Relaxed structures: P42/m PdS(101) on Fd-3m Si(110)

1 cell of PdS(101) on 3 of Si(110), with [010] along [1-1-2]; the film is strained by +3.2% and +1.8% in the plane and −3.0% along its normal. The learned potential PET-MAD placed the film on the substrate, for up to three pairs of terminations. DFT then relaxed up to 6 Å on each side of the interface, with the rest of the substrate held and the rest of the film rigid, and the same atoms of each slab alone.

The interface (6 H, 40 Pd, 40 S and 72 Si atoms), relaxed in r2SCAN+rVV10:
158
Lattice="3.8403 5.431 0 -7.6806 5.431 0 0 0 60.48" pbc="T T F"
H 0.008 2.223 7.548
H -5.749 4.58 7.548
H -1.909 4.58 7.548
H 1.932 4.58 7.548
H -3.832 7.654 7.548
H 0.008 7.654 7.548
Si 0.008 1.355 8.764
Si -5.753 5.451 8.763
Si -1.913 5.451 8.763
Si 1.927 5.451 8.763
Si -3.832 6.786 8.764
Si 0.008 6.786 8.764
Si -3.835 2.723 10.664
Si 0.006 2.723 10.664
Si -5.754 4.077 10.662
Si -1.914 4.077 10.662
Si 1.927 4.077 10.662
Si -3.835 8.154 10.664
Si 0.004 1.359 12.576
Si -5.758 5.435 12.578
Si -1.918 5.435 12.578
Si 1.922 5.435 12.578
Si -3.836 6.79 12.576
Si 0.004 6.79 12.576
Si -3.84 2.716 14.491
Si 0 2.716 14.491
Si -5.76 4.073 14.491
Si -1.92 4.073 14.491
Si 1.92 4.073 14.491
Si -3.84 8.146 14.491
Si 0 1.358 16.411
Si -5.76 5.431 16.411
Si -1.92 5.431 16.411
Si 1.92 5.431 16.411
Si -3.84 6.789 16.411
Si 0 6.789 16.411
Si -3.84 2.716 18.331
Si 0 2.716 18.331
Si -5.76 4.073 18.331
Si -1.92 4.073 18.331
Si 1.92 4.073 18.331
Si -3.84 8.146 18.331
Si 0 1.358 20.251
Si -5.76 5.431 20.251
Si -1.92 5.431 20.251
Si 1.92 5.431 20.251
Si -3.84 6.789 20.251
Si 0 6.789 20.251
Si -3.84 2.716 22.172
Si 0 2.716 22.172
Si -5.76 4.073 22.172
Si -1.92 4.073 22.172
Si 1.92 4.073 22.172
Si -3.84 8.146 22.172
Si 0 1.358 24.092
Si -5.76 5.431 24.092
Si -1.92 5.431 24.092
Si 1.92 5.431 24.092
Si -3.84 6.789 24.092
Si 0 6.789 24.092
Si -3.842 2.738 25.994
Si 1.914 4.046 25.97
Si -5.756 4.096 26.038
Si -1.913 4.072 26.027
Si -3.822 8.164 25.978
Si -0.006 2.699 26.051
Si 1.925 5.442 27.833
Si -3.835 6.783 27.858
Si 0.02 6.808 27.899
Si -0.016 1.339 27.996
Si -1.908 5.438 27.98
Si -5.748 5.47 27.971
Si 1.819 3.969 29.637
Si -3.778 8.282 29.649
Si -1.879 4.016 29.898
Si -5.702 4.142 29.893
Si -0.043 8.121 29.862
Si -0.019 2.588 30.001
Pd -0.975 6.173 31.15
S 1.094 5.141 31.361
S -3.065 7.212 31.444
Pd 1.131 2.836 32.091
Pd -2.782 9.487 32.084
S -6.135 6.136 32.937
S -2.776 2.649 33.109
Pd -3.854 5.871 33.195
Pd 2.083 5.987 33.241
S -1.528 5.671 33.513
S -4.766 9.239 33.453
Pd -1.035 3.61 34.407
Pd -0.914 7.842 34.387
S -4.429 4.668 35.103
S -0.915 1.39 35.193
Pd -6.497 5.809 35.321
Pd -4.893 8.633 35.65
S 0.701 4.298 35.836
S -2.796 7.591 35.819
Pd -2.726 5.337 36.617
Pd 1.04 6.505 36.577
S -2.244 3.205 37.515
S -6.554 5.239 37.61
Pd 0.09 3.079 37.72
Pd -1.831 8.507 37.72
S -0.95 6.348 37.829
S -5.256 8.383 37.925
Pd -4.776 6.248 38.821
Pd 2.979 5.083 38.862
S -0.499 1.879 39.619
S -4.688 3.998 39.61
Pd -2.585 2.985 39.825
Pd -0.977 5.818 40.092
S 1.124 4.805 40.304
S -3.062 6.924 40.296
Pd 1.212 2.552 41.094
Pd -2.701 9.151 41.055
S -5.985 5.85 41.992
S -2.615 2.454 42.088
Pd -3.651 5.724 42.197
Pd 2.108 5.722 42.197
S -4.692 8.994 42.306
S -1.317 5.598 42.402
Pd -0.837 3.462 43.298
Pd -0.763 7.729 43.339
S -0.749 1.213 44.088
S -4.241 4.525 44.096
Pd -6.327 5.631 44.302
Pd -4.719 8.464 44.569
S 0.877 4.139 44.774
S -2.618 7.451 44.781
Pd 1.237 6.365 45.532
Pd -2.529 5.198 45.571
S -2.047 3.065 46.469
S -6.357 5.1 46.565
Pd 0.287 2.939 46.674
Pd -1.634 8.368 46.674
S -0.753 6.209 46.784
S -5.059 8.244 46.879
Pd 3.176 4.944 47.816
Pd -4.579 6.108 47.775
S -4.467 3.847 48.544
S -0.291 1.722 48.556
Pd -2.37 2.815 48.772
Pd -0.799 5.635 49.045
S 1.327 4.645 49.283
S -2.867 6.764 49.255
Pd 1.437 2.408 50.03
Pd -2.518 8.982 49.971
S -5.724 5.687 50.783
S -2.399 2.19 51.011
Pd 2.281 5.474 51.228
Pd -3.433 5.574 51.183
S -4.461 8.771 51.329
S -1.133 5.362 51.358
Pd -0.533 3.157 51.976
Pd -0.619 7.605 51.95
Pd -6.101 5.375 52.945
S -0.381 1.063 52.977
S -4.107 4.198 52.978

The strained slab of P42/m PdS(101) alone (40 Pd and 40 S atoms), relaxed in r2SCAN+rVV10:
80
Lattice="3.8403 5.431 0 -7.6806 5.431 0 0 0 35.84" pbc="T T F"
S 0.835 4.984 7.106
S -3.166 7.273 7.146
Pd -1.133 6.122 7.181
Pd 0.988 2.892 8.098
Pd -2.829 9.306 8.136
S -2.789 2.7 8.805
S -6.123 6.12 8.766
Pd 1.988 5.995 8.896
Pd -3.813 5.909 8.967
S -4.861 9.282 9.091
S -1.52 5.774 9.333
Pd -1.007 3.626 10.074
Pd -0.879 7.915 10.167
S -0.905 1.399 10.841
S -4.386 4.712 10.868
Pd -6.448 5.847 11.072
Pd -4.888 8.637 11.334
S 0.721 4.324 11.545
S -2.788 7.628 11.565
Pd -2.678 5.369 12.341
Pd 1.089 6.537 12.302
S -2.195 3.236 13.239
S -6.505 5.271 13.335
Pd 0.139 3.11 13.444
Pd -1.782 8.539 13.444
S -0.901 6.38 13.554
S -5.207 8.415 13.649
Pd -4.727 6.279 14.546
Pd 3.028 5.115 14.587
S -0.45 1.911 15.343
S -4.639 4.03 15.335
Pd -2.536 3.017 15.55
Pd -0.928 5.85 15.816
S 1.173 4.837 16.029
S -3.013 6.956 16.021
Pd 1.261 2.584 16.818
Pd -2.653 9.182 16.779
S -5.936 5.882 17.717
S -2.567 2.486 17.812
Pd -3.602 5.756 17.922
Pd 2.156 5.754 17.922
S -4.643 9.026 18.031
S -1.268 5.63 18.127
Pd -0.788 3.494 19.023
Pd -0.714 7.761 19.064
S -0.7 1.245 19.812
S -4.192 4.557 19.821
Pd -6.278 5.663 20.027
Pd -4.67 8.495 20.294
S 0.926 4.171 20.498
S -2.569 7.483 20.506
Pd -2.481 5.23 21.296
Pd 1.286 6.397 21.256
S -1.998 3.097 22.194
S -6.308 5.131 22.289
Pd 0.336 2.971 22.399
Pd -1.585 8.4 22.399
S -0.704 6.241 22.508
S -5.01 8.276 22.604
Pd 3.225 4.976 23.541
Pd -4.53 6.14 23.5
S -0.242 1.754 24.281
S -4.418 3.879 24.269
Pd -2.321 2.847 24.497
Pd -0.75 5.666 24.769
S 1.376 4.677 25.008
S -2.818 6.796 24.979
Pd -2.469 9.014 25.696
Pd 1.486 2.44 25.754
S -5.675 5.719 26.508
S -2.35 2.222 26.736
Pd -3.385 5.606 26.908
Pd 2.33 5.506 26.953
S -1.085 5.394 27.083
S -4.412 8.803 27.054
Pd -0.484 3.189 27.701
Pd -0.57 7.637 27.675
S -0.332 1.094 28.701
S -4.058 4.23 28.703
Pd -6.052 5.407 28.669

The interface (6 H, 40 Pd, 40 S and 72 Si atoms), relaxed in r2SCAN+rVV10:
158
Lattice="3.8403 5.431 0 -7.6806 5.431 0 0 0 60.48" pbc="T T F"
H 0.008 2.223 7.575
H -5.749 4.58 7.575
H -1.909 4.58 7.575
H 1.932 4.58 7.575
H -3.832 7.654 7.575
H 0.008 7.654 7.575
Si 0.008 1.355 8.791
Si -5.753 5.451 8.79
Si -1.913 5.451 8.79
Si 1.927 5.451 8.79
Si -3.832 6.786 8.791
Si 0.008 6.786 8.791
Si -3.835 2.723 10.691
Si 0.006 2.723 10.691
Si -5.754 4.077 10.689
Si -1.914 4.077 10.689
Si 1.927 4.077 10.689
Si -3.835 8.154 10.691
Si 0.004 1.359 12.603
Si -5.758 5.435 12.605
Si -1.918 5.435 12.605
Si 1.922 5.435 12.605
Si -3.836 6.79 12.603
Si 0.004 6.79 12.603
Si -3.84 2.716 14.518
Si 0 2.716 14.518
Si -5.76 4.073 14.518
Si -1.92 4.073 14.518
Si 1.92 4.073 14.518
Si -3.84 8.146 14.518
Si 0 1.358 16.438
Si -5.76 5.431 16.438
Si -1.92 5.431 16.438
Si 1.92 5.431 16.438
Si -3.84 6.789 16.438
Si 0 6.789 16.438
Si -3.84 2.716 18.358
Si 0 2.716 18.358
Si -5.76 4.073 18.358
Si -1.92 4.073 18.358
Si 1.92 4.073 18.358
Si -3.84 8.146 18.358
Si 0 1.358 20.278
Si -5.76 5.431 20.278
Si -1.92 5.431 20.278
Si 1.92 5.431 20.278
Si -3.84 6.789 20.278
Si 0 6.789 20.278
Si -3.84 2.716 22.198
Si 0 2.716 22.198
Si -5.76 4.073 22.198
Si -1.92 4.073 22.198
Si 1.92 4.073 22.198
Si -3.84 8.146 22.198
Si 0 1.358 24.119
Si -5.76 5.431 24.119
Si -1.92 5.431 24.119
Si 1.92 5.431 24.119
Si -3.84 6.789 24.119
Si 0 6.789 24.119
Si -5.737 4.057 25.97
Si -3.819 8.177 25.976
Si -0.021 2.696 26.101
Si -1.925 4.054 26.063
Si 1.921 4.058 26.084
Si 0.02 8.095 26.078
Si -5.802 5.652 27.671
Si -3.804 6.796 27.834
Si 0.045 6.571 27.936
Si -1.95 5.36 28.036
Si -0.088 1.401 28.116
Si 1.967 5.254 28.138
Si -5.653 4.052 29.227
Si -3.797 2.731 29.586
Si -3.735 8.217 29.672
Si -1.861 3.949 29.989
Si 0.041 2.565 30.268
Si 1.986 4.056 30.279
S -2.564 6.931 31.005
S -5.524 4.779 31.239
Pd -0.228 0.232 31.253
Pd -0.69 8.172 31.903
Pd -4.582 6.716 32.098
S -2.409 3.867 32.254
Pd -0.627 2.436 32.698
Pd 1.524 4.61 32.827
S -0.123 6.231 33.093
S -6.61 6.444 33.209
S -4.377 8.66 33.322
Pd -2.277 5.636 33.904
Pd -2.451 9.649 34.133
S -1.216 2.028 35.011
S -4.394 5.404 34.961
Pd 0.337 7.521 35.063
Pd -5.399 7.602 35.162
S -1.971 7.611 35.211
S 1.302 4.308 35.29
Pd -0.851 3.99 36.215
Pd 3.148 5.481 36.256
S -3 3.323 37.004
S -6.395 6.565 37.013
Pd -4.656 4.967 37.219
Pd -2.522 7.428 37.486
S -0.784 5.831 37.69
S -4.177 9.071 37.698
Pd 1.195 6.913 38.449
Pd 1.35 2.972 38.488
S -0.822 2.717 39.386
S -5.147 4.762 39.481
Pd -1.718 4.875 39.591
Pd -3.64 10.304 39.591
S 1.711 4.984 39.7
S -2.616 7.034 39.796
Pd -4.789 6.775 40.692
Pd -0.791 8.267 40.733
S -2.653 3.92 41.49
S -6.939 6.108 41.481
Pd -0.915 2.321 41.696
Pd 1.22 4.782 41.963
S -0.435 6.425 42.175
S -4.723 8.616 42.167
Pd -2.744 9.698 42.926
Pd -2.589 5.757 42.965
S -4.761 5.502 43.863
S -1.405 2.116 43.959
Pd -5.657 7.66 44.068
Pd 0.101 7.658 44.068
S -2.228 7.769 44.177
S 1.126 4.388 44.273
Pd -1.048 4.129 45.169
Pd 2.951 5.621 45.21
S -3.197 3.462 45.959
S -6.592 6.705 45.967
Pd -4.853 5.106 46.174
Pd -2.719 7.567 46.44
S -0.981 5.97 46.645
S -4.374 9.21 46.652
Pd 1.153 3.112 47.442
Pd 0.998 7.052 47.403
S -1.024 2.873 48.291
S -5.363 4.905 48.415
Pd -1.943 4.998 48.539
Pd -3.845 10.406 48.553
S 1.509 5.123 48.669
S -2.878 7.149 48.738
Pd -5.045 6.939 49.636
Pd -1.078 8.41 49.67
S -2.925 3.943 50.39
S 0.452 0.801 50.485
Pd -1.241 2.325 50.555
Pd 1.059 5.09 50.952
S -4.986 8.829 51.233
S -0.796 6.684 51.257
Pd -2.896 5.714 51.818
Pd -2.777 9.678 51.859
Pd -6.025 7.053 52.262
S -1.942 7.635 52.799
S -4.815 5.301 52.964

The strained slab of P42/m PdS(101) alone (40 Pd and 40 S atoms), relaxed in r2SCAN+rVV10:
80
Lattice="3.8403 5.431 0 -7.6806 5.431 0 0 0 35.84" pbc="T T F"
S -4.747 4.532 6.753
S -2.447 7.18 6.927
Pd -2.989 9.336 7.485
Pd -4.456 6.523 7.992
Pd -0.434 8.035 8.035
S -2.281 3.659 8.636
S -6.685 5.919 8.708
Pd -0.693 2.086 9.011
Pd 1.355 4.511 9.274
S -4.49 8.496 9.328
S -0.267 6.132 9.389
Pd -2.398 5.506 10.105
Pd -2.542 9.532 10.237
S -4.536 5.253 11.083
S -1.264 1.861 11.186
Pd -5.457 7.398 11.264
Pd 0.251 7.411 11.262
S -2.07 7.53 11.38
S 1.318 4.104 11.52
Pd -0.862 3.869 12.37
Pd 3.136 5.361 12.411
S -3.011 3.202 13.159
S -6.406 6.445 13.167
Pd -4.668 4.847 13.374
Pd -2.533 7.308 13.64
S -0.795 5.711 13.845
S -4.188 8.95 13.853
Pd 1.339 2.852 14.642
Pd 1.184 6.793 14.603
S -0.833 2.596 15.541
S -5.159 4.641 15.636
Pd -1.73 4.755 15.745
Pd -3.652 10.184 15.746
S 1.7 4.864 15.855
S -2.627 6.913 15.95
Pd -4.801 6.654 16.847
Pd -0.802 8.146 16.888
S -2.664 3.799 17.645
S -6.95 5.987 17.636
Pd -0.926 2.201 17.851
Pd 1.209 4.662 18.118
S -0.446 6.304 18.33
S -4.734 8.496 18.322
Pd -2.6 5.637 19.12
Pd -2.755 9.578 19.081
S -4.772 5.381 20.018
S -1.417 1.996 20.113
Pd -5.669 7.54 20.223
Pd 0.09 7.538 20.223
S -2.239 7.649 20.332
S 1.115 4.268 20.428
Pd -1.059 4.009 21.324
Pd 2.939 5.5 21.365
S -3.209 3.342 22.113
S -6.603 6.584 22.122
Pd -4.865 4.986 22.328
Pd -2.73 7.447 22.595
S -0.992 5.85 22.799
S -4.385 9.09 22.807
Pd 1.142 2.991 23.597
Pd 0.987 6.932 23.558
S -1.036 2.752 24.446
S -5.374 4.785 24.57
Pd -1.954 4.877 24.694
Pd -3.856 10.286 24.708
S 1.498 5.003 24.824
S -2.889 7.029 24.893
Pd -5.056 6.819 25.791
Pd -1.09 8.29 25.825
S -2.937 3.823 26.545
S 0.441 0.681 26.64
Pd -1.252 2.205 26.71
Pd 1.047 4.97 27.107
S -0.807 6.564 27.412
S -4.997 8.709 27.388
Pd -2.907 5.594 27.973
Pd -2.788 9.557 28.013
Pd -6.037 6.933 28.417
S -1.953 7.515 28.954
S -4.826 5.181 29.118
